Relaxed crystal structures

As4S3 (R-3m), relaxed in r2SCAN+rVV10:
{"group": "R-3m", "cell": {"a": 3.614, "c": 40.063}, "sites": [["As", "6c", 0, 0, 0.1498], ["As", "6c", 0, 0, 0.2915], ["S", "3a", 0, 0, 0], ["S", "6c", 0, 0, 0.409]]}

Sb4S3 (R-3m), relaxed in r2SCAN+rVV10:
{"group": "R-3m", "cell": {"a": 4.022, "c": 39.611}, "sites": [["Sb", "6c", 0, 0, 0.1461], ["Sb", "6c", 0, 0, 0.2897], ["S", "3a", 0, 0, 0], ["S", "6c", 0, 0, 0.4117]]}

Sb4Se3 (R-3m), relaxed in r2SCAN+rVV10:
{"group": "R-3m", "cell": {"a": 4.12, "c": 40.617}, "sites": [["Sb", "6c", 0, 0, 0.147], ["Sb", "6c", 0, 0, 0.2885], ["Se", "3a", 0, 0, 0], ["Se", "6c", 0, 0, 0.4153]]}
